Relaxed surfaces of Ni7PtSi8 (P-1)

Miller indices refer to the conventional cell with roughly a = 7.8 Å, b = 7.8 Å, c = 8.4 Å, alpha = 115.2°, beta = 115.1°, gamma = 94.7°. A slab's termination, or an adsorbate's site, needn't be the most stable one. Unless it was free, the lattice is the bulk crystal's, which may come from another functional.

A (1-12) slab (56 Ni, 8 Pt and 64 Si atoms), relaxed in r2SCAN:
128
Lattice="10.3531 0 0 -5.1441 13.1653 0 0 0 25.0199" pbc="T T F"
Si 1.574 1.299 7.233
Si 0.808 4.676 7.236
Si 6.009 11.08 7.249
Si 1.69 7.877 7.342
Si 6.87 1.331 7.433
Si 6.898 7.874 7.416
Si 0.926 11.184 7.367
Si 6.117 4.605 7.46
Pt 2.564 3.294 8.068
Ni 2.595 9.854 8.129
Ni 0.06 13.135 8.125
Ni 5.159 13.128 8.147
Ni 7.759 3.275 8.232
Ni 0.002 6.582 8.162
Ni 5.225 6.582 8.194
Ni -2.586 9.808 8.159
Pt -2.61 12.477 8.203
Ni 0.08 9.202 8.299
Ni 0.018 2.618 8.392
Ni 7.722 5.928 8.441
Ni 2.507 5.965 8.36
Ni 5.27 9.205 8.406
Ni 2.533 12.52 8.387
Ni 5.267 2.657 8.462
Si 3.551 7.9 8.972
Si 4.273 11.177 9.021
Si 3.57 1.285 9.1
Si 8.717 1.285 9.104
Si -0.921 4.588 9.053
Si 4.241 4.664 9.073
Si -1.613 7.898 9.083
Si -0.891 11.104 9.085
Si 0.934 6.03 10.108
Si -3.524 9.381 10.149
Si 1.539 9.383 10.052
Si -4.175 12.67 10.126
Si 0.906 12.733 10.129
Si 1.621 2.795 10.179
Si 6.811 2.752 10.191
Si 6.168 6.082 10.163
Ni -0.019 1.457 10.917
Ni 2.636 4.725 10.937
Ni 7.823 4.729 10.877
Ni -0.057 8.04 10.937
Ni 5.188 8.026 10.894
Ni -2.525 11.322 10.939
Pt 2.631 11.337 10.943
Ni 5.098 1.468 10.96
Ni 2.552 0.892 11.22
Ni 7.733 0.893 11.241
Ni 5.192 4.139 11.162
Ni 0.047 4.173 11.208
Ni -2.589 7.468 11.197
Pt 2.593 7.458 11.207
Ni 0.009 10.764 11.249
Ni 5.262 10.764 11.218
Si 8.741 2.845 11.918
Si 3.515 2.845 12.017
Si -0.9 6.124 11.969
Si 4.307 6.052 12.047
Si -1.629 9.413 12.012
Si -0.951 12.709 12.019
Si 4.327 12.768 12.02
Si 3.647 9.416 12.118
Si 6.731 4.417 12.902
Si 0.976 1.124 13.001
Si 6.051 1.065 13
Si 1.654 4.42 13.008
Si 6.071 7.781 12.973
Si -3.49 10.988 13.003
Si 0.925 7.71 13.051
Si 1.637 10.988 13.102
Ni 0.016 3.07 13.771
Ni 5.116 3.069 13.802
Ni 2.614 6.365 13.822
Pt 7.785 6.375 13.813
Ni -0.022 9.66 13.812
Ni -2.527 12.942 13.8
Ni 2.645 12.94 13.779
Ni 5.186 9.694 13.858
Ni 2.55 2.511 14.08
Pt 7.748 2.496 14.077
Ni 0.082 5.793 14.083
Ni 5.19 5.807 14.126
Ni -2.611 9.108 14.083
Ni 2.555 9.104 14.142
Ni 0.044 12.377 14.103
Ni 5.281 12.365 14.06
Si -1.596 11.038 14.841
Si 3.567 11.081 14.829
Si 9.472 1.1 14.891
Si 4.2 1.163 14.894
Si 3.549 4.452 14.871
Si -0.909 7.803 14.912
Si 4.21 7.751 14.856
Si -1.514 4.45 14.968
Si 0.916 2.729 15.935
Si 1.638 5.935 15.937
Si 6.137 9.169 15.947
Si -3.545 12.548 15.92
Si 1.661 12.548 15.916
Si 6.105 2.656 15.999
Si 6.827 5.933 16.048
Si 0.946 9.245 15.967
Ni 7.845 1.313 16.633
Ni 5.108 4.628 16.613
Ni 2.656 7.905 16.579
Ni 0.007 11.215 16.628
Ni 5.112 11.176 16.558
Ni -0.055 4.631 16.721
Ni -2.482 7.869 16.659
Pt 2.635 1.356 16.817
Ni 5.153 7.252 16.826
Ni 2.619 10.558 16.788
Ni -0.035 0.698 16.895
Ni 5.219 0.705 16.873
Ni 2.611 4.025 16.861
Ni 7.783 3.979 16.891
Ni 0.023 7.251 16.858
Pt -2.539 10.539 16.952
Si 3.48 5.959 17.604
Si 4.261 9.228 17.56
Si 3.508 12.502 17.587
Si -0.901 2.649 17.653
Si -1.665 5.956 17.678
Si 4.369 2.753 17.771
Si -0.783 9.157 17.784
Si -1.549 12.534 17.787

A (110) slab (42 Ni, 6 Pt and 48 Si atoms), relaxed in r2SCAN with the first 39 atoms held:
96
Lattice="8.5005 0 0 0.0155 11.3045 0 0 0 26.1967" pbc="T T F"
Si 0.534 2.347 10.821
Si 4.79 6.102 10.806
Si 4.793 0.4 10.869
Si 2.356 5.09 11.219
Si 6.502 8.866 11.234
Si 6.566 3.268 11.268
Si 2.374 10.846 11.259
Ni 8.469 4.542 11.524
Ni 4.254 9.533 11.53
Pt 8.479 10.215 11.544
Ni 4.264 3.877 11.554
Ni 1.297 1.072 12.617
Ni 5.503 1.737 12.586
Pt 1.302 6.704 12.597
Ni 5.528 7.385 12.61
Si 7.41 0.524 12.922
Si 3.2 2.346 12.872
Si 7.407 6.072 12.881
Si 3.28 8.052 12.907
Si 0.732 3.267 13.319
Si 4.974 5.214 13.272
Si 4.991 10.816 13.335
Si 0.758 8.967 13.437
Ni 6.921 3.876 13.556
Ni 2.664 4.531 13.579
Ni 6.878 9.52 13.59
Ni 2.696 10.222 13.6
Ni 3.93 1.037 14.649
Ni 8.248 1.739 14.659
Ni 3.961 6.728 14.67
Ni 8.205 7.383 14.693
Si 5.868 2.291 14.813
Si 1.634 0.442 14.915
Si 5.894 7.992 14.93
Si 1.652 6.044 14.978
Si 3.345 3.206 15.343
Si 7.716 10.735 15.328
Si 7.719 5.187 15.368
Si 3.425 8.913 15.377
Si 1.133 3.408 7.242
Si 5.583 5.132 7.276
Si 1.07 9.308 7.331
Si 5.315 10.291 7.293
Pt 3.224 4.558 7.52
Ni 7.461 3.906 7.623
Ni 7.384 9.472 7.593
Ni 3.104 10.197 7.599
Pt 4.458 0.957 8.535
Si 2.034 0.573 8.571
Ni 0.191 1.873 8.613
Ni 4.474 6.595 8.625
Ni 0.188 7.49 8.566
Si 6.347 7.839 8.59
Si 6.403 2.325 8.731
Si 2.096 6.243 8.705
Si 8.214 10.95 9.002
Si 8.219 5.281 9.145
Si 3.998 8.822 9.084
Si 3.965 3.226 9.253
Ni 1.541 3.917 9.552
Ni 5.864 4.528 9.58
Ni 1.693 9.541 9.576
Ni 5.925 10.199 9.583
Ni 7.116 1.079 10.568
Ni 2.842 1.743 10.617
Ni 7.103 6.696 10.563
Ni 2.927 7.393 10.566
Si 0.538 7.972 10.714
Ni 1.071 3.862 15.633
Ni 1.131 9.534 15.64
Ni 5.308 10.187 15.593
Pt 5.329 4.549 15.661
Pt 6.571 1.037 16.611
Ni 2.269 1.709 16.6
Ni 6.621 6.755 16.608
Ni 2.315 7.375 16.601
Si 4.181 0.344 17.135
Si 8.501 8.091 17.086
Si 0.01 2.486 17.216
Si 4.166 6.016 17.192
Si 6.154 9.053 17.517
Ni 3.731 3.691 17.623
Ni 8.023 4.717 17.605
Si 1.862 4.997 17.584
Ni 3.799 9.389 17.572
Ni 8.071 10.301 17.613
Si 1.899 10.641 17.598
Si 6.132 3.464 17.794
Ni 0.841 0.98 18.605
Ni 0.839 6.689 18.573
Ni 5.102 7.432 18.579
Ni 5.079 1.737 18.67
Si 2.875 1.916 18.85
Si 7.122 6.446 18.863
Si 2.888 7.669 18.851
Si 7.159 0.79 18.997

A (20-3) slab (70 Ni, 10 Pt and 80 Si atoms), relaxed in r2SCAN:
160
Lattice="7.6733 0 0 -1.3338 20.3717 0 0 0 26.6143" pbc="T T F"
Pt 6.07 7.184 7.468
Ni 2.013 12.231 7.507
Ni 2.576 2.063 7.595
Ni 5.42 17.384 7.649
Si 0.885 0.564 7.831
Si 0.339 10.701 7.794
Si 4.392 5.598 7.892
Si 3.802 15.85 7.897
Si 4.42 0.926 8.026
Ni 4.794 3.31 8.229
Si 0.231 5.993 8.178
Si 3.746 11.106 8.17
Si 6.332 13.975 8.159
Si -0.442 16.253 8.167
Si 2.284 18.894 8.155
Si 7.05 3.664 8.288
Ni 0.659 8.437 8.282
Si 2.903 8.742 8.285
Ni 4.149 13.52 8.255
Ni -0.038 18.594 8.296
Ni 5.885 11.528 8.448
Ni 6.534 1.349 8.531
Si 2.539 4.083 8.543
Si 1.972 14.319 8.485
Ni 1.727 16.621 8.536
Ni 2.373 6.409 8.551
Si 6.085 9.264 8.581
Si 5.4 19.409 8.622
Ni 0.966 2.488 9.438
Pt 0.334 12.686 9.364
Ni 4.476 7.561 9.469
Ni 3.828 17.75 9.454
Ni 6.049 5.316 9.647
Pt 2.563 0.25 9.653
Ni 1.913 10.419 9.653
Ni 5.361 15.567 9.65
Si 4.505 3.602 10.375
Si 0.343 8.791 10.435
Si 3.78 13.893 10.393
Si -0.387 18.936 10.485
Ni 4.804 1.359 10.617
Ni 0.598 6.467 10.568
Ni 4.114 11.543 10.575
Ni -0.045 16.669 10.567
Si 6.398 11.58 10.743
Si 7.06 1.511 10.783
Si -0.028 4.125 10.808
Si 2.823 6.695 10.765
Si 3.49 9.237 10.807
Si -0.666 14.426 10.768
Si 2.222 16.802 10.784
Si 2.847 19.327 10.847
Ni 2.223 4.316 10.891
Ni 5.755 9.358 10.944
Ni 1.606 14.506 10.951
Ni 5.082 19.563 10.976
Si 6.12 7.101 11.12
Si 2.549 2.058 11.196
Si 1.925 12.155 11.168
Si 5.386 17.258 11.154
Pt 4.478 5.382 11.931
Ni 3.814 15.592 11.945
Ni 0.986 0.302 11.964
Ni 0.336 10.442 11.978
Ni 6.053 3.132 12.214
Ni 1.856 8.284 12.19
Pt 5.391 13.346 12.193
Ni 1.213 18.414 12.207
Si -0.356 16.672 12.838
Si 4.471 1.46 12.887
Si 0.261 6.571 12.856
Si 3.75 11.628 12.919
Ni 0.565 4.231 13.135
Ni 4.092 9.369 13.123
Ni -0.058 14.43 13.171
Ni 3.416 19.523 13.15
Si 5.645 19.765 13.248
Si -0.023 1.926 13.341
Si 2.835 4.278 13.262
Si 6.353 9.5 13.273
Si 2.189 14.601 13.261
Si 3.496 7.148 13.353
Si -0.648 12.032 13.366
Si 2.808 17.197 13.354
Ni 5.055 17.368 13.444
Ni 2.239 2.057 13.492
Ni 5.766 7.195 13.479
Ni 1.581 12.275 13.464
Si 1.859 9.967 13.727
Si 1.247 20.17 13.696
Si 6.069 4.855 13.758
Si 5.353 15.126 13.776
Ni 4.474 3.142 14.425
Ni 0.277 8.294 14.4
Ni 3.784 13.384 14.407
Pt -0.394 18.452 14.421
Ni 5.995 0.984 14.637
Ni 5.344 11.124 14.65
Pt 1.852 6.044 14.684
Ni 1.183 16.205 14.669
Si 3.782 9.368 15.419
Si 3.072 19.643 15.446
Si 0.211 4.325 15.494
Si -0.39 14.54 15.46
Ni -0.085 12.235 15.638
Ni 0.576 2.068 15.67
Ni 4.108 7.11 15.723
Ni 3.391 17.292 15.663
Si 2.84 2.189 15.807
Si 3.507 4.731 15.849
Si 6.359 7.301 15.806
Si 6.944 9.915 15.831
Si 2.15 12.471 15.767
Si 2.775 14.996 15.83
Si 5.663 17.372 15.846
Si 6.272 20.218 15.871
Ni 5.732 4.959 16.047
Ni 1.527 10.067 15.997
Ni 5.042 15.129 16.047
Ni 0.883 20.254 16.039
Si 5.383 12.862 16.129
Si 5.987 2.636 16.179
Si 1.825 7.824 16.24
Si 1.216 17.905 16.221
Ni 4.418 1.007 16.962
Ni 0.281 6.11 16.967
Pt 3.767 11.176 16.961
Ni -0.364 16.231 16.964
Ni 1.854 3.865 17.145
Ni 5.364 8.938 17.176
Ni 1.168 14.048 17.161
Pt 4.663 19.111 17.25
Si 0.246 2.162 18.033
Si -0.404 12.388 17.992
Ni 3.958 5.017 18.063
Si 3.792 7.343 18.071
Ni -0.203 10.077 18.084
Ni 3.27 15.177 18.079
Si 3.024 17.478 18.129
Ni -0.888 20.27 18.166
Si 3.428 2.684 18.329
Ni 5.672 2.989 18.333
Si 6.954 7.762 18.326
Ni 5.035 13.203 18.318
Si 2.584 0.32 18.444
Si 6.099 5.433 18.436
Ni 1.536 8.116 18.385
Si 5.439 15.545 18.448
Ni 0.848 18.278 18.359
Si 2.713 12.904 18.459
Si 6.338 17.823 18.456
Si 1.911 10.5 18.588
Si 1.939 5.828 18.723
Si 1.194 15.948 18.717
Si 5.992 0.725 18.821
Si 5.445 10.862 18.784
Ni 3.755 9.363 19.019
Ni -0.424 14.414 18.966
Pt 0.26 4.242 19.147
Ni 2.984 19.566 19.108
